Relaxed structures from a DFT study of monolayer HfSe2 on a polar monolayer of α-In2Se3-type Ga2Se3; 1×1 on 1×1 cells, the polar layer strained to fit

They can include metastable forms, forms that only their symmetry keeps from distorting, and reference structures, such as a clean host or a free molecule. Many lattices were held, and may come from another functional.

A free-standing sheet (2 Ga and 3 Se atoms), relaxed in r2SCAN+rVV10:
5
Lattice="3.2462 -1.8742 0 3.2462 1.8742 0 0 0 21" pbc="T T F"
Se 0 0 7.342
Ga 2.164 0 8.487
Se 2.164 0 10.809
Ga 4.328 0 12.415
Se 0 0 13.657

A free-standing sheet (2 Ga and 3 Se atoms), relaxed in rev-vdW-DF2:
5
Lattice="3.2338 -1.867 0 3.2338 1.867 0 0 0 21" pbc="T T F"
Se 0 0 7.284
Ga 2.156 0 8.471
Se 2.156 0 10.82
Ga 4.312 0 12.436
Se 0 0 13.714

A free-standing sheet (2 Ga, 1 Hf and 5 Se atoms), loosely relaxed in rev-vdW-DF2:
8
Lattice="3.2338 -1.867 0 3.2338 1.867 0 0 0 27" pbc="T T F"
Se 4.312 0 6.856
Ga 0 0 8.043
Se 0 0 10.394
Ga 2.156 0 12.009
Se 4.312 0 13.292
Se 4.312 0 16.963
Hf 0 0 18.545
Se 2.156 0 20.126

A free-standing sheet (2 Ga, 1 Hf and 5 Se atoms), loosely relaxed in rev-vdW-DF2:
8
Lattice="3.2338 -1.867 0 3.2338 1.867 0 0 0 27" pbc="T T F"
Se 4.312 0 7.134
Ga 0 0 8.321
Se 0 0 10.672
Ga 2.156 0 12.284
Se 4.312 0 13.568
Se 2.156 0 16.727
Hf 4.312 0 18.313
Se 0 0 19.893

A free-standing sheet (2 Ga, 1 Hf and 5 Se atoms), loosely relaxed in rev-vdW-DF2:
8
Lattice="3.2338 -1.867 0 3.2338 1.867 0 0 0 27" pbc="T T F"
Se 4.312 0 7.17
Ga 0 0 8.357
Se 0 0 10.707
Ga 2.156 0 12.322
Se 4.312 0 13.602
Se 2.156 0 16.668
Hf 0 0 18.252
Se 4.312 0 19.834

A free-standing sheet (2 Ga, 1 Hf and 5 Se atoms), loosely relaxed in rev-vdW-DF2:
8
Lattice="3.2338 -1.867 0 3.2338 1.867 0 0 0 27" pbc="T T F"
Se 4.312 0 7.138
Ga 0 0 8.325
Se 0 0 10.676
Ga 2.156 0 12.29
Se 4.312 0 13.572
Se 0 0 16.719
Hf 4.312 0 18.305
Se 2.156 0 19.886

A free-standing sheet (2 Ga, 1 Hf and 5 Se atoms), loosely relaxed in rev-vdW-DF2:
8
Lattice="3.2338 -1.867 0 3.2338 1.867 0 0 0 27" pbc="T T F"
Se 4.312 0 6.859
Ga 0 0 8.046
Se 0 0 10.396
Ga 2.156 0 12.012
Se 4.312 0 13.295
Se 4.312 0 16.958
Hf 2.156 0 18.54
Se 0 0 20.122

A free-standing sheet (2 Ga, 1 Hf and 5 Se atoms), relaxed in r2SCAN+rVV10:
8
Lattice="3.2462 -1.8742 0 3.2462 1.8742 0 0 0 27" pbc="T T F"
Se 4.328 0 7.221
Ga 0 0 8.366
Se 0 0 10.688
Ga 2.164 0 12.293
Se 4.328 0 13.536
Se 0 0 16.687
Hf 2.164 0 18.246
Se 4.328 0 19.805

A free-standing sheet (2 Ga, 1 Hf and 5 Se atoms), loosely relaxed in rev-vdW-DF2:
8
Lattice="3.2338 -1.867 0 3.2338 1.867 0 0 0 27" pbc="T T F"
Se 2.156 0 7.145
Ga 0 0 8.427
Se 4.312 0 10.042
Ga 4.312 0 12.397
Se 2.156 0 13.581
Se 4.312 0 16.701
Hf 0 0 18.289
Se 2.156 0 19.869

A free-standing sheet (2 Ga, 1 Hf and 5 Se atoms), loosely relaxed in rev-vdW-DF2:
8
Lattice="3.2338 -1.867 0 3.2338 1.867 0 0 0 27" pbc="T T F"
Se 2.156 0 6.833
Ga 0 0 8.113
Se 4.312 0 9.729
Ga 4.312 0 12.08
Se 2.156 0 13.267
Se 2.156 0 16.999
Hf 4.312 0 18.582
Se 0 0 20.163

A free-standing sheet (2 Ga, 1 Hf and 5 Se atoms), loosely relaxed in rev-vdW-DF2:
8
Lattice="3.2338 -1.867 0 3.2338 1.867 0 0 0 27" pbc="T T F"
Se 2.156 0 7.121
Ga 0 0 8.404
Se 4.312 0 10.018
Ga 4.312 0 12.375
Se 2.156 0 13.558
Se 0 0 16.739
Hf 2.156 0 18.329
Se 4.312 0 19.907

A free-standing sheet (2 Ga, 1 Hf and 5 Se atoms), loosely relaxed in rev-vdW-DF2:
8
Lattice="3.2338 -1.867 0 3.2338 1.867 0 0 0 27" pbc="T T F"
Se 2.156 0 6.833
Ga 0 0 8.112
Se 4.312 0 9.728
Ga 4.312 0 12.079
Se 2.156 0 13.267
Se 2.156 0 17
Hf 0 0 18.583
Se 4.312 0 20.165

A free-standing sheet (2 Ga, 1 Hf and 5 Se atoms), loosely relaxed in rev-vdW-DF2:
8
Lattice="3.2338 -1.867 0 3.2338 1.867 0 0 0 27" pbc="T T F"
Se 2.156 0 7.11
Ga 0 0 8.392
Se 4.312 0 10.006
Ga 4.312 0 12.362
Se 2.156 0 13.547
Se 4.312 0 16.759
Hf 2.156 0 18.348
Se 0 0 19.927

A free-standing sheet (2 Ga, 1 Hf and 5 Se atoms), relaxed in r2SCAN+rVV10:
8
Lattice="3.2462 -1.8742 0 3.2462 1.8742 0 0 0 27" pbc="T T F"
Se 2.164 0 7.208
Ga 0 0 8.451
Se 4.328 0 10.056
Ga 4.328 0 12.379
Se 2.164 0 13.523
Se 0 0 16.707
Hf 4.328 0 18.267
Se 2.164 0 19.826

A free-standing sheet (2 Ga, 1 Hf and 5 Se atoms), relaxed in rev-vdW-DF2:
8
Lattice="3.2338 -1.867 0 3.2338 1.867 0 0 0 27" pbc="T T F"
Se 4.312 0 7.175
Ga 0 0 8.362
Se 0 0 10.712
Ga 2.156 0 12.328
Se 4.312 0 13.607
Se 0 0 16.659
Hf 2.156 0 18.243
Se 4.312 0 19.825

A free-standing sheet (2 Ga, 1 Hf and 5 Se atoms), relaxed in rev-vdW-DF2:
8
Lattice="3.2338 -1.867 0 3.2338 1.867 0 0 0 27" pbc="T T F"
Se 2.156 0 7.163
Ga 0 0 8.445
Se 4.312 0 10.061
Ga 4.312 0 12.416
Se 2.156 0 13.599
Se 0 0 16.67
Hf 4.312 0 18.258
Se 2.156 0 19.839

A free-standing sheet (2 Ga and 3 Se atoms), relaxed in optB86b-vdW:
5
Lattice="3.229 -1.8642 0 3.229 1.8642 0 0 0 21" pbc="T T F"
Se 0 0 7.285
Ga 2.153 0 8.474
Se 2.153 0 10.821
Ga 4.305 0 12.435
Se 0 0 13.713

A free-standing sheet (2 Ga, 1 Hf and 5 Se atoms), relaxed in optB86b-vdW:
8
Lattice="3.229 -1.8642 0 3.229 1.8642 0 0 0 27" pbc="T T F"
Se 4.305 0 7.173
Ga 0 0 8.361
Se 0 0 10.709
Ga 2.153 0 12.322
Se 4.305 0 13.602
Se 0 0 16.658
Hf 2.153 0 18.243
Se 4.305 0 19.828

A free-standing sheet (2 Ga, 1 Hf and 5 Se atoms), relaxed in optB86b-vdW:
8
Lattice="3.229 -1.8642 0 3.229 1.8642 0 0 0 27" pbc="T T F"
Se 2.153 0 7.161
Ga 0 0 8.444
Se 4.305 0 10.057
Ga 4.305 0 12.41
Se 2.153 0 13.593
Se 0 0 16.668
Hf 4.305 0 18.258
Se 2.153 0 19.841
